Relaxed structures from a DFT study of a single Ir adatom at an A step (with a square microfacet), with Ru in every second site of its edge, of Ir(111)

They can include metastable forms and reference structures, such as a clean host or a free molecule. Learned potentials proposed many of the starting structures, and made any amorphous part.

A clean slab (Ir78Ru2, net moment 2.3 μB), relaxed in r2SCAN+rVV10 with the first 40 atoms held:
80
Lattice="10.8442 0 0 0 11.1779 0 0 0 24.3" pbc="T T F"
Ir 0 1.315 2
Ir 2.711 1.315 2
Ir 5.422 1.315 2
Ir 8.133 1.315 2
Ir 1.356 10.192 2.465
Ir 4.067 10.192 2.465
Ir 6.778 10.192 2.465
Ir 9.489 10.192 2.465
Ir 0 7.89 2.93
Ir 2.711 7.89 2.93
Ir 5.422 7.89 2.93
Ir 8.133 7.89 2.93
Ir 1.356 5.589 3.395
Ir 4.067 5.589 3.395
Ir 6.778 5.589 3.395
Ir 9.489 5.589 3.395
Ir 0 3.288 3.86
Ir 2.711 3.288 3.86
Ir 5.422 3.288 3.86
Ir 8.133 3.288 3.86
Ir 1.356 0.986 4.325
Ir 4.067 0.986 4.325
Ir 6.778 0.986 4.325
Ir 9.489 0.986 4.325
Ir 0 9.863 4.79
Ir 2.711 9.863 4.79
Ir 5.422 9.863 4.79
Ir 8.133 9.863 4.79
Ir 1.356 7.562 5.255
Ir 4.067 7.562 5.255
Ir 6.778 7.562 5.255
Ir 9.489 7.562 5.255
Ir 0 5.26 5.719
Ir 2.711 5.26 5.719
Ir 5.422 5.26 5.719
Ir 8.133 5.26 5.719
Ir 1.356 2.959 6.184
Ir 4.067 2.959 6.184
Ir 6.778 2.959 6.184
Ir 9.489 2.959 6.184
Ir 0.001 0.669 6.641
Ir 2.711 0.669 6.641
Ir 5.423 0.669 6.641
Ir 8.133 0.669 6.641
Ir 4.067 9.548 7.07
Ir 9.489 9.548 7.07
Ir 1.356 9.552 7.071
Ir 6.778 9.552 7.071
Ir 0 7.263 7.558
Ir 2.712 7.263 7.558
Ir 5.422 7.263 7.558
Ir 8.134 7.263 7.558
Ir 1.356 4.961 7.984
Ir 4.067 4.962 7.99
Ir 6.778 4.961 7.984
Ir 9.489 4.962 7.99
Ir 2.719 2.614 8.482
Ir 5.415 2.614 8.482
Ir 8.141 2.614 8.482
Ir 10.837 2.614 8.482
Ir 1.356 0.319 9.046
Ir 4.067 0.319 9.018
Ir 6.778 0.319 9.046
Ir 9.489 0.319 9.018
Ir 0.002 9.231 9.359
Ir 2.709 9.231 9.359
Ir 5.424 9.231 9.359
Ir 8.131 9.231 9.359
Ir 1.356 6.927 9.827
Ir 4.067 6.911 9.833
Ir 6.778 6.927 9.827
Ir 9.489 6.911 9.833
Ir 2.716 4.63 10.275
Ir 5.418 4.63 10.275
Ir 8.138 4.63 10.275
Ir 10.84 4.63 10.275
Ir 1.356 2.438 10.683
Ru 4.067 2.421 10.692
Ir 6.778 2.438 10.683
Ru 9.489 2.421 10.692

A clean slab (Ir78Ru2), relaxed in PBEsol with the first 40 atoms held:
80
Lattice="10.834 0 0 0 11.1674 0 0 0 24.2772" pbc="T T F"
Ir 0 1.314 1.998
Ir 2.709 1.314 1.998
Ir 5.417 1.314 1.998
Ir 8.126 1.314 1.998
Ir 1.354 10.182 2.463
Ir 4.063 10.182 2.463
Ir 6.771 10.182 2.463
Ir 9.48 10.182 2.463
Ir 0 7.883 2.927
Ir 2.709 7.883 2.927
Ir 5.417 7.883 2.927
Ir 8.126 7.883 2.927
Ir 1.354 5.584 3.392
Ir 4.063 5.584 3.392
Ir 6.771 5.584 3.392
Ir 9.48 5.584 3.392
Ir 0 3.284 3.856
Ir 2.709 3.284 3.856
Ir 5.417 3.284 3.856
Ir 8.126 3.284 3.856
Ir 1.354 0.985 4.321
Ir 4.063 0.985 4.321
Ir 6.771 0.985 4.321
Ir 9.48 0.985 4.321
Ir 0 9.854 4.785
Ir 2.709 9.854 4.785
Ir 5.417 9.854 4.785
Ir 8.126 9.854 4.785
Ir 1.354 7.554 5.25
Ir 4.063 7.554 5.25
Ir 6.771 7.554 5.25
Ir 9.48 7.554 5.25
Ir 0 5.255 5.714
Ir 2.709 5.255 5.714
Ir 5.417 5.255 5.714
Ir 8.126 5.255 5.714
Ir 1.354 2.956 6.179
Ir 4.063 2.956 6.179
Ir 6.771 2.956 6.179
Ir 9.48 2.956 6.179
Ir 0.001 0.668 6.636
Ir 2.708 0.668 6.636
Ir 5.418 0.668 6.636
Ir 8.125 0.668 6.636
Ir 1.354 9.542 7.069
Ir 4.063 9.539 7.067
Ir 6.771 9.542 7.069
Ir 9.48 9.539 7.067
Ir 0.001 7.253 7.549
Ir 2.708 7.253 7.549
Ir 5.418 7.253 7.549
Ir 8.125 7.253 7.549
Ir 1.354 4.954 7.98
Ir 4.063 4.956 7.981
Ir 6.771 4.954 7.98
Ir 9.48 4.956 7.981
Ir 2.718 2.613 8.471
Ir 5.408 2.613 8.471
Ir 8.135 2.613 8.471
Ir 10.825 2.613 8.471
Ir 1.354 0.321 9.029
Ir 4.063 0.322 9.014
Ir 6.771 0.321 9.029
Ir 9.48 0.322 9.014
Ir 0 9.219 9.352
Ir 2.709 9.219 9.352
Ir 5.417 9.219 9.352
Ir 8.126 9.219 9.352
Ir 1.354 6.917 9.818
Ir 4.063 6.905 9.82
Ir 6.771 6.917 9.818
Ir 9.48 6.905 9.82
Ir 2.718 4.618 10.261
Ir 5.407 4.618 10.261
Ir 8.136 4.618 10.261
Ir 10.824 4.618 10.261
Ir 1.354 2.434 10.669
Ru 4.063 2.421 10.671
Ir 6.771 2.434 10.669
Ru 9.48 2.421 10.671

A clean slab (Ir78Ru2), relaxed in RPBE with the first 40 atoms held:
80
Lattice="10.9924 0 0 0 11.3307 0 0 0 24.6322" pbc="T T F"
Ir 0 1.333 2.027
Ir 2.748 1.333 2.027
Ir 5.496 1.333 2.027
Ir 8.244 1.333 2.027
Ir 1.374 10.331 2.499
Ir 4.122 10.331 2.499
Ir 6.87 10.331 2.499
Ir 9.618 10.331 2.499
Ir 0 7.998 2.97
Ir 2.748 7.998 2.97
Ir 5.496 7.998 2.97
Ir 8.244 7.998 2.97
Ir 1.374 5.665 3.441
Ir 4.122 5.665 3.441
Ir 6.87 5.665 3.441
Ir 9.618 5.665 3.441
Ir 0 3.333 3.913
Ir 2.748 3.333 3.913
Ir 5.496 3.333 3.913
Ir 8.244 3.333 3.913
Ir 1.374 1 4.384
Ir 4.122 1 4.384
Ir 6.87 1 4.384
Ir 9.618 1 4.384
Ir 0 9.998 4.855
Ir 2.748 9.998 4.855
Ir 5.496 9.998 4.855
Ir 8.244 9.998 4.855
Ir 1.374 7.665 5.326
Ir 4.122 7.665 5.326
Ir 6.87 7.665 5.326
Ir 9.618 7.665 5.326
Ir 0 5.332 5.798
Ir 2.748 5.332 5.798
Ir 5.496 5.332 5.798
Ir 8.244 5.332 5.798
Ir 1.374 2.999 6.269
Ir 4.122 2.999 6.269
Ir 6.87 2.999 6.269
Ir 9.618 2.999 6.269
Ir 0.001 0.679 6.728
Ir 2.747 0.679 6.728
Ir 5.497 0.679 6.728
Ir 8.243 0.679 6.728
Ir 1.374 9.682 7.166
Ir 4.122 9.679 7.164
Ir 6.87 9.682 7.166
Ir 9.618 9.679 7.164
Ir 0.001 7.361 7.657
Ir 2.748 7.361 7.657
Ir 5.497 7.361 7.657
Ir 8.244 7.361 7.657
Ir 1.374 5.029 8.091
Ir 4.122 5.029 8.093
Ir 6.87 5.029 8.091
Ir 9.618 5.029 8.093
Ir 2.758 2.647 8.595
Ir 5.487 2.647 8.595
Ir 8.254 2.647 8.595
Ir 10.983 2.647 8.595
Ir 4.122 0.324 9.145
Ir 9.618 0.324 9.145
Ir 1.374 0.323 9.163
Ir 6.87 0.323 9.163
Ir 0 9.356 9.484
Ir 2.748 9.356 9.484
Ir 5.496 9.356 9.484
Ir 8.245 9.356 9.484
Ir 1.374 7.02 9.96
Ir 4.122 7.006 9.961
Ir 6.87 7.02 9.96
Ir 9.618 7.006 9.961
Ir 2.759 4.69 10.408
Ir 5.485 4.69 10.408
Ir 8.255 4.69 10.408
Ir 10.982 4.69 10.408
Ir 1.374 2.478 10.825
Ru 4.122 2.464 10.83
Ir 6.87 2.478 10.825
Ru 9.618 2.464 10.83
